Relaxed structures from a DFT study of Nb on Cu's site at the top of the slip by 1/6[11-2] on (111) in Cu (Fm-3m)

They can include metastable forms and reference structures, such as a clean host or a free molecule. Learned potentials proposed many of the starting structures, and made any amorphous part.

A guest at one site (Cu131Nb), relaxed in r2SCAN with the slip held:
132
Lattice="7.5852 -4.3793 0 0 8.7586 0 -0.5942 -0.343 22.775" pbc="T T T"
Cu 6.322 -3.648 0.989
Cu 2.528 -1.456 0.985
Cu 5.056 -1.459 0.99
Cu 1.264 0.729 0.99
Cu 3.793 0.728 0.989
Cu 6.32 0.731 0.99
Cu 0.003 2.918 0.985
Cu 2.527 2.92 0.989
Cu 5.054 2.918 0.984
Cu 1.265 5.108 0.99
Cu 3.793 5.108 0.99
Cu 0.002 7.299 0.989
Cu 6.329 -0.734 3.042
Cu 2.529 1.46 3.043
Cu 5.056 1.459 3.049
Cu 3.791 3.65 3.049
Cu 6.314 3.645 3.039
Cu 2.529 5.848 3.042
Cu 5.057 -2.919 3.053
Cu 1.263 -0.731 3.051
Cu 3.794 -0.731 3.05
Cu -0.001 1.459 3.051
Cu 1.264 3.651 3.05
Cu 0.001 5.839 3.053
Cu 3.793 -2.181 5.118
Cu 6.327 -2.191 5.118
Cu -0.016 -0.009 5.093
Cu 2.528 -0.001 5.1
Cu 5.072 -0.009 5.095
Cu 1.263 2.19 5.1
Cu 3.792 2.189 5.102
Cu 6.315 2.185 5.112
Cu 0.008 4.376 5.118
Cu 2.528 4.398 5.095
Cu 5.05 4.376 5.112
Cu 1.266 6.575 5.118
Cu 1.24 0.716 7.139
Cu 3.817 0.713 7.142
Cu 2.525 2.949 7.142
Cu 6.304 -3.661 7.169
Cu 5.072 -1.462 7.181
Cu 2.53 -1.44 7.193
Cu 6.337 0.716 7.17
Cu 0.018 2.911 7.193
Cu 5.041 2.91 7.18
Cu 1.27 5.124 7.181
Cu 3.789 5.13 7.17
Cu -0.019 7.29 7.169
Cu 1.215 -0.782 9.244
Cu -0.07 1.443 9.244
Cu 5.129 1.453 9.237
Cu 6.309 3.643 9.249
Cu 3.823 3.715 9.237
Cu 5.052 -2.913 9.252
Cu 3.823 -0.766 9.282
Cu 6.327 -0.735 9.256
Nb 2.539 1.466 9.307
Cu 1.249 3.694 9.282
Cu 0.003 5.831 9.252
Cu 2.527 5.847 9.256
Cu 4.479 -1.828 11.403
Cu 7.002 -1.794 11.388
Cu 0.689 0.398 11.373
Cu 5.72 0.382 11.387
Cu 4.434 2.56 11.358
Cu 6.99 2.582 11.377
Cu 0.657 4.793 11.403
Cu 3.191 4.763 11.387
Cu 5.731 4.763 11.377
Cu 1.948 6.961 11.388
Cu 3.221 0.338 11.492
Cu 1.904 2.62 11.492
Cu 5.729 3.307 13.436
Cu 6.991 -3.261 13.451
Cu 3.203 -1.102 13.5
Cu 5.725 -1.068 13.457
Cu 1.929 1.114 13.485
Cu 4.47 1.124 13.479
Cu 6.986 1.126 13.453
Cu 0.648 3.325 13.5
Cu 3.208 3.309 13.479
Cu 1.937 5.492 13.457
Cu 4.468 5.487 13.453
Cu 0.672 7.685 13.451
Cu 5.726 -2.529 15.519
Cu 1.932 -0.346 15.528
Cu 4.462 -0.342 15.529
Cu 6.98 -0.333 15.536
Cu 0.666 1.846 15.528
Cu 3.197 1.846 15.534
Cu 5.731 1.854 15.519
Cu 1.935 4.035 15.529
Cu 4.471 4.036 15.519
Cu 6.993 4.037 15.515
Cu 0.673 6.223 15.519
Cu 3.202 6.211 15.536
Cu 4.462 -1.801 17.586
Cu 6.991 -1.802 17.583
Cu 0.668 0.386 17.585
Cu 3.198 0.386 17.588
Cu 5.723 0.393 17.589
Cu 1.933 2.576 17.588
Cu 4.464 2.577 17.582
Cu 6.993 2.576 17.58
Cu 0.671 4.765 17.586
Cu 3.202 4.76 17.589
Cu 5.728 4.768 17.58
Cu 1.935 6.955 17.583
Cu 6.99 -3.262 19.643
Cu 3.197 -1.073 19.648
Cu 5.728 -1.071 19.643
Cu 1.934 1.116 19.642
Cu 4.461 1.119 19.648
Cu 6.992 1.117 19.643
Cu 0.669 3.305 19.648
Cu 3.2 3.304 19.648
Cu 5.727 3.307 19.641
Cu 1.936 5.496 19.643
Cu 4.463 5.497 19.643
Cu 0.67 7.684 19.643
Cu 5.726 -2.531 21.704
Cu 1.933 -0.341 21.702
Cu 4.462 -0.343 21.702
Cu 6.99 -0.342 21.706
Cu 0.671 1.845 21.702
Cu 3.195 1.845 21.706
Cu 5.728 1.847 21.704
Cu 1.934 4.036 21.702
Cu 4.464 4.037 21.704
Cu 6.992 4.037 21.702
Cu 0.671 6.225 21.704
Cu 3.199 6.225 21.706

A guest at one site (Cu131Nb), relaxed in r2SCAN with the slip held:
132
Lattice="7.5852 -4.3793 0 0 8.7586 0 -0.5942 -0.343 22.775" pbc="T T T"
Cu 6.32 -3.651 0.985
Cu 2.53 -1.461 0.985
Cu 5.065 -1.464 0.976
Cu 1.266 0.731 0.977
Cu 3.793 0.729 0.984
Cu 6.321 0.73 0.986
Cu 0 2.921 0.985
Cu 2.528 2.921 0.984
Cu 5.049 2.915 0.974
Cu 1.264 5.119 0.976
Cu 3.792 5.109 0.986
Cu -0.002 7.299 0.985
Cu 1.264 -0.73 3.035
Cu 3.81 -0.74 3.027
Cu 0 1.46 3.035
Cu 2.529 1.46 3.036
Cu 6.303 3.639 3.028
Cu 1.264 3.67 3.027
Cu 5.062 -2.923 3.052
Cu 6.327 -0.732 3.052
Cu 5.051 1.456 3.05
Cu 3.786 3.647 3.05
Cu 0 5.845 3.052
Cu 2.529 5.846 3.052
Cu 3.808 -2.195 5.112
Cu 6.334 -2.197 5.124
Cu -0.03 -0.018 5.07
Cu 2.559 -0.018 5.07
Cu 5.07 -0.01 5.111
Cu 1.264 2.225 5.07
Cu 3.78 2.182 5.121
Cu 6.305 2.182 5.111
Cu 0.003 4.395 5.112
Cu 2.527 4.396 5.111
Cu 5.043 4.37 5.111
Cu 1.264 6.584 5.124
Cu 6.262 -3.648 7.191
Cu 2.557 -1.51 7.196
Cu 5.056 -1.458 7.192
Nb 1.263 0.729 7.208
Cu 3.851 0.73 7.191
Cu 6.322 0.727 7.188
Cu 5.057 2.92 7.186
Cu -0.029 2.97 7.196
Cu 2.558 2.97 7.191
Cu 1.265 5.108 7.192
Cu 3.791 5.111 7.188
Cu -0.028 7.247 7.191
Cu 5.037 -2.909 9.265
Cu 1.257 -0.769 9.331
Cu 3.775 -0.72 9.265
Cu 6.303 -0.73 9.278
Cu -0.037 1.473 9.331
Cu 2.581 1.49 9.324
Cu 5.081 1.47 9.264
Cu 1.264 3.629 9.265
Cu 3.814 3.666 9.264
Cu 6.332 3.656 9.255
Cu -0.001 5.817 9.265
Cu 2.52 5.824 9.278
Cu 4.466 -1.8 11.386
Cu 6.98 -1.782 11.428
Cu 0.671 0.387 11.414
Cu 3.197 0.375 11.416
Cu 5.723 0.394 11.392
Cu 1.923 2.581 11.416
Cu 4.457 2.573 11.382
Cu 6.995 2.577 11.384
Cu 0.675 4.768 11.386
Cu 3.203 4.76 11.392
Cu 5.73 4.769 11.384
Cu 1.946 6.936 11.428
Cu 5.727 3.306 13.448
Cu 6.99 -3.262 13.46
Cu 3.202 -1.077 13.466
Cu 5.718 -1.065 13.47
Cu 1.933 1.116 13.469
Cu 4.464 1.12 13.457
Cu 6.992 1.117 13.454
Cu 0.668 3.311 13.466
Cu 3.202 3.306 13.457
Cu 1.937 5.485 13.47
Cu 4.463 5.497 13.454
Cu 0.67 7.684 13.46
Cu 5.727 -2.532 15.516
Cu 1.934 -0.344 15.522
Cu 4.46 -0.338 15.525
Cu 6.991 -0.343 15.523
Cu 0.669 1.847 15.522
Cu 3.2 1.847 15.518
Cu 5.728 1.847 15.515
Cu 1.937 4.031 15.525
Cu 4.464 4.037 15.515
Cu 6.989 4.035 15.516
Cu 0.67 6.226 15.516
Cu 3.198 6.226 15.523
Cu 4.464 -1.802 17.577
Cu 6.989 -1.804 17.581
Cu 0.669 0.386 17.575
Cu 3.197 0.389 17.583
Cu 5.727 0.388 17.579
Cu 1.935 2.574 17.583
Cu 4.463 2.577 17.577
Cu 6.991 2.576 17.577
Cu 0.672 4.767 17.577
Cu 3.199 4.766 17.579
Cu 5.726 4.767 17.577
Cu 1.933 6.955 17.581
Cu 6.993 -3.264 19.636
Cu 3.198 -1.073 19.636
Cu 5.726 -1.072 19.641
Cu 1.93 1.115 19.639
Cu 4.464 1.117 19.639
Cu 6.992 1.116 19.638
Cu 0.67 3.306 19.636
Cu 3.2 3.307 19.639
Cu 5.728 3.307 19.636
Cu 1.935 5.495 19.641
Cu 4.463 5.497 19.638
Cu 0.669 7.688 19.636
Cu 5.73 -2.535 21.694
Cu 1.935 -0.344 21.698
Cu 4.462 -0.342 21.699
Cu 6.991 -0.344 21.699
Cu 0.669 1.848 21.698
Cu 3.195 1.845 21.694
Cu 5.728 1.847 21.698
Cu 1.934 4.035 21.699
Cu 4.463 4.037 21.698
Cu 6.99 4.036 21.699
Cu 0.67 6.23 21.694
Cu 3.198 6.226 21.699

A guest at one site (Cu131Nb), relaxed in r2SCAN with the slip held:
132
Lattice="7.5852 -4.3793 0 0 8.7586 0 -0.5942 -0.343 22.775" pbc="T T T"
Cu 6.32 -3.649 0.968
Cu 2.548 -1.471 0.961
Cu 5.063 -1.462 0.987
Cu 1.265 0.73 0.97
Cu 3.787 0.726 0.986
Cu 6.32 0.736 0.986
Cu 0 2.942 0.961
Cu 2.522 2.917 0.986
Cu 5.038 2.908 0.962
Cu 1.265 5.116 0.987
Cu 3.798 5.105 0.986
Cu 0 7.298 0.968
Cu 1.297 -0.75 3
Cu 3.807 -0.74 3.048
Cu 6.323 -0.712 3.047
Cu -0.001 1.498 3
Cu 5.041 1.453 3.048
Cu 3.778 3.639 3.048
Cu 6.289 3.631 3
Cu 1.263 3.667 3.048
Cu 2.545 5.832 3.047
Cu 5.07 -2.928 3.058
Cu 2.515 1.452 3.059
Cu 0 5.855 3.058
Cu 3.793 -2.19 5.127
Cu 6.292 -2.138 5.128
Nb 0 0 5.128
Cu 2.587 -0.001 5.128
Cu 5.057 0 5.127
Cu 6.292 2.139 5.128
Cu 1.293 2.241 5.128
Cu 3.792 2.19 5.127
Cu 0 4.38 5.127
Cu 2.528 4.379 5.127
Cu 4.998 4.38 5.128
Cu 1.294 6.518 5.128
Cu 2.515 -1.451 7.197
Cu 5.041 -1.453 7.207
Cu 3.807 0.74 7.206
Cu 6.323 0.712 7.206
Cu 0.001 2.904 7.197
Cu 2.545 2.927 7.206
Cu 5.071 2.928 7.196
Cu 1.262 5.092 7.207
Cu 3.778 5.12 7.206
Cu 6.288 -3.63 7.255
Cu 1.297 0.749 7.255
Cu 0 7.261 7.255
Cu 5.036 -2.911 9.296
Cu 1.265 -0.729 9.288
Cu 3.788 -0.727 9.27
Cu 6.319 -0.738 9.268
Cu 0.001 1.46 9.288
Cu 2.552 1.473 9.293
Cu 5.064 1.462 9.266
Cu 1.264 3.644 9.27
Cu 6.321 3.649 9.286
Cu 3.798 3.655 9.266
Cu -0.003 5.817 9.296
Cu 2.52 5.841 9.268
Cu 4.457 -1.795 11.404
Cu 6.987 -1.8 11.394
Cu 0.671 0.387 11.4
Cu 3.2 0.383 11.394
Cu 5.728 0.388 11.388
Cu 1.932 2.579 11.394
Cu 4.46 2.575 11.389
Cu 6.993 2.578 11.395
Cu 0.675 4.758 11.404
Cu 3.2 4.767 11.388
Cu 5.729 4.768 11.395
Cu 1.935 6.951 11.394
Cu 6.991 -3.261 13.456
Cu 3.195 -1.071 13.459
Cu 5.727 -1.073 13.458
Cu 1.936 1.118 13.454
Cu 4.464 1.116 13.453
Cu 6.991 1.118 13.451
Cu 0.671 3.303 13.459
Cu 3.198 3.308 13.453
Cu 5.726 3.306 13.453
Cu 1.934 5.496 13.458
Cu 4.463 5.495 13.451
Cu 0.671 7.685 13.456
Cu 5.726 -2.534 15.516
Cu 1.933 -0.341 15.517
Cu 4.463 -0.343 15.514
Cu 6.992 -0.342 15.512
Cu 0.671 1.844 15.517
Cu 3.199 1.847 15.513
Cu 5.727 1.846 15.513
Cu 1.934 4.037 15.514
Cu 4.462 4.037 15.513
Cu 6.991 4.036 15.509
Cu 0.668 6.226 15.516
Cu 3.2 6.227 15.512
Cu 4.462 -1.802 17.575
Cu 6.991 -1.803 17.57
Cu 0.667 0.385 17.574
Cu 3.199 0.387 17.574
Cu 5.728 0.386 17.573
Cu 1.935 2.577 17.574
Cu 4.464 2.577 17.571
Cu 6.99 2.579 17.571
Cu 0.67 4.765 17.575
Cu 3.198 4.767 17.573
Cu 5.729 4.764 17.571
Cu 1.934 6.956 17.57
Cu 6.99 -3.261 19.633
Cu 3.197 -1.072 19.633
Cu 5.727 -1.074 19.634
Cu 1.931 1.115 19.629
Cu 4.464 1.117 19.633
Cu 6.991 1.121 19.629
Cu 0.67 3.305 19.633
Cu 3.199 3.308 19.633
Cu 5.726 3.306 19.634
Cu 1.934 5.497 19.634
Cu 4.466 5.494 19.629
Cu 0.671 7.684 19.633
Cu 5.727 -2.531 21.694
Cu 1.935 -0.344 21.694
Cu 4.462 -0.343 21.696
Cu 6.991 -0.333 21.685
Cu 0.669 1.848 21.694
Cu 3.19 1.842 21.684
Cu 5.725 1.846 21.694
Cu 1.934 4.036 21.696
Cu 4.461 4.035 21.694
Cu 6.992 4.037 21.686
Cu 0.672 6.225 21.694
Cu 3.207 6.221 21.685

A guest at one site (Cu131Nb), relaxed in r2SCAN with the slip held:
132
Lattice="7.5852 -4.3793 0 0 8.7586 0 -0.5942 -0.343 22.775" pbc="T T T"
Cu 5.057 -1.46 0.997
Cu 7.555 -1.408 0.997
Nb 1.265 0.73 0.997
Cu 3.851 0.729 0.997
Cu 6.321 0.73 0.997
Cu 5.057 2.92 0.997
Cu 7.556 2.869 0.997
Cu 2.557 2.971 0.997
Cu 1.264 5.109 0.997
Cu 3.793 5.109 0.997
Cu 6.262 5.109 0.997
Cu 2.558 7.247 0.997
Cu 5.042 -2.909 3.077
Cu 1.265 -0.768 3.124
Cu 3.779 -0.722 3.067
Cu 6.305 -0.723 3.077
Cu -0.033 1.479 3.124
Cu 2.56 1.478 3.124
Cu 5.071 1.47 3.077
Cu 1.265 3.634 3.067
Cu 3.809 3.656 3.077
Cu 6.334 3.657 3.066
Cu 0.002 5.821 3.077
Cu 2.527 5.822 3.077
Cu 3.786 -2.187 5.138
Cu 5.052 0.004 5.138
Cu 6.327 2.192 5.138
Cu -0.001 4.373 5.138
Cu 2.529 4.373 5.138
Cu 5.062 4.383 5.138
Cu 6.302 -2.179 5.163
Cu -0.001 -0.001 5.154
Cu 2.529 0 5.156
Cu 1.264 2.19 5.156
Cu 3.812 2.201 5.163
Cu 1.264 6.547 5.163
Cu 6.32 -3.648 7.204
Cu 2.529 -1.462 7.204
Cu 5.048 -1.455 7.214
Cu 1.263 0.729 7.212
Cu 3.793 0.732 7.204
Cu 6.321 0.73 7.203
Cu -0.002 2.921 7.204
Cu 2.53 2.919 7.204
Cu 5.065 2.924 7.215
Cu 1.264 5.099 7.214
Cu 3.793 5.109 7.203
Cu 0 7.298 7.204
Cu 5.058 -2.92 9.266
Cu 1.265 -0.732 9.265
Cu 3.789 -0.728 9.271
Cu 6.322 -0.73 9.266
Cu -0.001 1.461 9.265
Cu 2.529 1.46 9.267
Cu 5.056 1.458 9.266
Cu 1.264 3.645 9.271
Cu 3.791 3.649 9.266
Cu 6.325 3.652 9.272
Cu 0 5.841 9.266
Cu 2.529 5.84 9.266
Cu 4.464 -1.802 11.381
Cu 6.99 -1.804 11.384
Cu 0.67 0.387 11.378
Cu 3.198 0.389 11.386
Cu 5.727 0.386 11.382
Cu 1.936 2.575 11.386
Cu 4.463 2.577 11.382
Cu 6.991 2.575 11.385
Cu 0.671 4.767 11.381
Cu 3.198 4.767 11.382
Cu 5.726 4.767 11.385
Cu 1.932 6.956 11.384
Cu 6.993 -3.264 13.442
Cu 3.198 -1.073 13.44
Cu 5.726 -1.072 13.445
Cu 1.931 1.115 13.444
Cu 4.464 1.117 13.444
Cu 6.992 1.115 13.443
Cu 0.67 3.306 13.44
Cu 3.2 3.307 13.444
Cu 5.728 3.307 13.442
Cu 1.934 5.495 13.445
Cu 4.462 5.498 13.443
Cu 0.67 7.688 13.442
Cu 5.73 -2.535 15.498
Cu 1.935 -0.344 15.503
Cu 4.461 -0.342 15.503
Cu 6.991 -0.344 15.503
Cu 0.669 1.848 15.503
Cu 3.195 1.845 15.498
Cu 5.728 1.847 15.503
Cu 1.934 4.035 15.503
Cu 4.464 4.038 15.503
Cu 6.991 4.036 15.504
Cu 0.67 6.23 15.498
Cu 3.198 6.227 15.503
Cu 4.471 -1.808 17.554
Cu 6.991 -1.801 17.564
Cu 0.671 0.388 17.556
Cu 3.199 0.386 17.563
Cu 5.726 0.387 17.565
Cu 1.934 2.578 17.563
Cu 4.455 2.572 17.553
Cu 6.989 2.576 17.564
Cu 0.67 4.776 17.554
Cu 3.198 4.766 17.565
Cu 5.726 4.765 17.564
Cu 1.936 6.955 17.564
Cu 6.99 -3.262 19.613
Cu 3.218 -1.084 19.605
Cu 5.733 -1.075 19.631
Cu 1.935 1.117 19.614
Cu 4.457 1.113 19.63
Cu 6.99 1.123 19.63
Cu 0.67 3.329 19.605
Cu 3.192 3.304 19.63
Cu 5.708 3.295 19.606
Cu 1.935 5.503 19.631
Cu 4.468 5.492 19.63
Cu 0.67 7.685 19.613
Cu 1.967 -0.363 21.645
Cu 0.67 1.885 21.645
Cu 6.959 4.018 21.645
Cu 5.74 -2.541 21.702
Cu 4.477 -0.353 21.692
Cu 6.993 -0.326 21.692
Cu 3.185 1.839 21.703
Cu 5.711 1.84 21.692
Cu 4.449 4.026 21.692
Cu 1.933 4.054 21.692
Cu 0.669 6.242 21.702
Cu 3.214 6.219 21.692

A guest at one site (Cu131Nb), relaxed in r2SCAN with the slip held:
132
Lattice="7.5852 -4.3793 0 0 8.7586 0 -0.5942 -0.343 22.775" pbc="T T T"
Cu 6.337 -3.642 1.012
Cu 2.53 -1.477 1.012
Cu 5.055 -1.477 1.012
Cu 1.278 0.738 1.001
Cu 6.308 0.738 1.001
Cu -0.014 2.93 1.012
Cu 1.248 5.116 1.012
Cu 3.793 5.094 1.001
Cu 0.014 7.309 1.012
Cu 3.793 0.692 1.059
Cu 2.496 2.939 1.059
Cu 5.089 2.938 1.059
Cu 5.058 -2.926 3.073
Cu 3.793 -0.752 3.098
Cu 1.27 -0.727 3.073
Cu 6.315 -0.727 3.073
Cu 0.005 1.464 3.073
Cu 2.528 1.459 3.089
Cu 5.057 1.459 3.091
Cu 1.245 3.661 3.098
Cu 3.792 3.65 3.091
Cu 6.34 3.66 3.098
Cu -0.005 5.843 3.073
Cu 2.527 5.832 3.073
Cu 3.792 -2.199 5.149
Cu 6.321 -2.189 5.139
Cu 0.008 0.005 5.15
Cu 2.529 -0.001 5.14
Cu 5.057 -0.002 5.14
Cu 1.263 2.191 5.14
Cu 3.791 2.189 5.148
Cu 6.322 2.191 5.14
Cu -0.009 4.384 5.149
Cu 2.527 4.38 5.14
Cu 5.059 4.38 5.14
Cu 1.265 6.569 5.139
Cu 6.319 -3.65 7.2
Cu 2.528 -1.458 7.2
Cu 5.056 -1.459 7.2
Cu 1.268 0.732 7.205
Cu 3.793 0.729 7.2
Cu 6.318 0.732 7.204
Cu 0.002 2.919 7.2
Cu 2.528 2.921 7.2
Cu 5.057 2.92 7.199
Cu 1.265 5.109 7.2
Cu 3.793 5.105 7.204
Cu -0.001 7.297 7.2
Cu 5.056 -2.919 9.261
Cu 1.263 -0.731 9.261
Cu 3.793 -0.73 9.264
Cu 6.322 -0.73 9.259
Cu -0.001 1.46 9.261
Cu 2.532 1.462 9.261
Cu 5.055 1.461 9.262
Cu 1.265 3.65 9.264
Cu 3.793 3.647 9.262
Cu 6.32 3.649 9.263
Cu 0 5.838 9.261
Cu 2.529 5.841 9.259
Cu 4.462 -1.804 11.379
Cu 6.991 -1.802 11.377
Cu 0.671 0.387 11.375
Cu 3.198 0.389 11.376
Cu 5.726 0.387 11.374
Cu 1.936 2.575 11.376
Cu 4.459 2.575 11.377
Cu 6.992 2.577 11.378
Cu 0.669 4.767 11.379
Cu 3.198 4.766 11.374
Cu 5.728 4.767 11.378
Cu 1.935 6.955 11.377
Cu 6.992 -3.261 13.438
Cu 3.198 -1.069 13.434
Cu 5.726 -1.072 13.438
Cu 1.934 1.116 13.439
Cu 4.463 1.116 13.438
Cu 6.989 1.118 13.438
Cu 0.673 3.304 13.434
Cu 3.198 3.308 13.438
Cu 5.723 3.304 13.433
Cu 1.935 5.495 13.438
Cu 4.463 5.494 13.438
Cu 0.672 7.686 13.438
Cu 5.726 -2.533 15.5
Cu 1.932 -0.343 15.499
Cu 4.464 -0.344 15.499
Cu 7 -0.348 15.489
Cu 0.669 1.845 15.499
Cu 3.2 1.847 15.491
Cu 5.728 1.845 15.499
Cu 1.934 4.038 15.499
Cu 4.462 4.037 15.499
Cu 6.983 4.032 15.488
Cu 0.67 6.226 15.5
Cu 3.199 6.236 15.489
Cu 0.651 0.376 17.541
Cu 3.199 0.386 17.547
Cu 5.746 0.376 17.54
Cu 1.934 2.577 17.547
Cu 4.463 2.577 17.549
Cu 3.198 4.788 17.54
Cu 4.464 -1.796 17.565
Cu 6.996 -1.807 17.565
Cu 6.986 2.572 17.565
Cu 0.676 4.764 17.565
Cu 5.721 4.764 17.565
Cu 1.933 6.962 17.565
Cu 6.977 -3.273 19.627
Cu 3.198 -1.057 19.637
Cu 5.743 -1.08 19.626
Cu 1.902 1.098 19.579
Cu 4.495 1.097 19.579
Cu 7.005 1.107 19.627
Cu 0.683 3.298 19.637
Cu 3.198 3.344 19.579
Cu 5.713 3.299 19.637
Cu 1.936 5.513 19.626
Cu 4.461 5.514 19.627
Cu 0.654 7.679 19.627
Cu 5.727 -2.533 21.707
Cu 1.905 -0.394 21.707
Cu 4.492 -0.394 21.707
Cu 6.991 -0.343 21.707
Cu 0.611 1.847 21.707
Nb 3.198 1.847 21.707
Cu 5.785 1.846 21.706
Cu 6.991 4.036 21.707
Cu 1.905 4.088 21.707
Cu 4.492 4.087 21.706
Cu 0.67 6.226 21.707
Cu 3.198 6.226 21.707
